Relaxed structures: Y3SiN4Br

Shear strain was applied to Y3SiN4Br between [110] and [001]. The strain is the decrease of the right angle between them, in hundredths of a radian. Indices refer to the conventional cell of the ordered crystal (P-43m). Only the atoms relaxed in the strained cells.

Y3SiN4Br (P-43m), +1.5% shear strain between [110] and [001], relaxed in PBE (VASP):
{"group": "Cm", "cell": {"a": 7.42, "b": 7.419, "c": 5.246, "beta": 90.86}, "sites": [["Br", "2a", 0.0018, 0, 0.0002], ["N", "2a", 0.2014, 0.5, 0.7024], ["N", "2a", 0.2989, 0, 0.7002], ["N", "4b", 0.4988, 0.2013, 0.2988], ["Si", "2a", 0.4993, 0, 0.5], ["Y", "2a", 0.5, 0.5, 0.5001], ["Y", "4b", 0.2505, 0.2505, 0.9998]]}

Y3SiN4Br (P-43m), +3% shear strain between [110] and [001], relaxed in PBE (VASP):
{"group": "Cm", "cell": {"a": 7.42, "b": 7.419, "c": 5.247, "beta": 91.72}, "sites": [["Br", "2a", 0.4965, 0.5, 0.9994], ["N", "2a", 0.201, 0.5, 0.3009], ["N", "2a", 0.2985, 0, 0.2965], ["N", "4b", 0.0023, 0.2987, 0.7009], ["Si", "2a", 0.0015, 0.5, 0.5001], ["Y", "2a", 0.0001, 0, 0.4998], ["Y", "4b", 0.2489, 0.2491, 0.0008]]}

Y3SiN4Br (P-43m), +4.5% shear strain between [110] and [001], relaxed in PBE (VASP):
{"group": "Cm", "cell": {"a": 7.421, "b": 7.419, "c": 5.248, "beta": 92.58}, "sites": [["Br", "2a", 0.4946, 0.5, 0.9989], ["N", "2a", 0.2008, 0.5, 0.3018], ["N", "2a", 0.2985, 0, 0.2953], ["N", "4b", 0.0035, 0.2986, 0.7003], ["Si", "2a", 0.0022, 0.5, 0.5], ["Y", "2a", 0.0003, 0, 0.4998], ["Y", "4b", 0.2483, 0.2487, 0.0017]]}
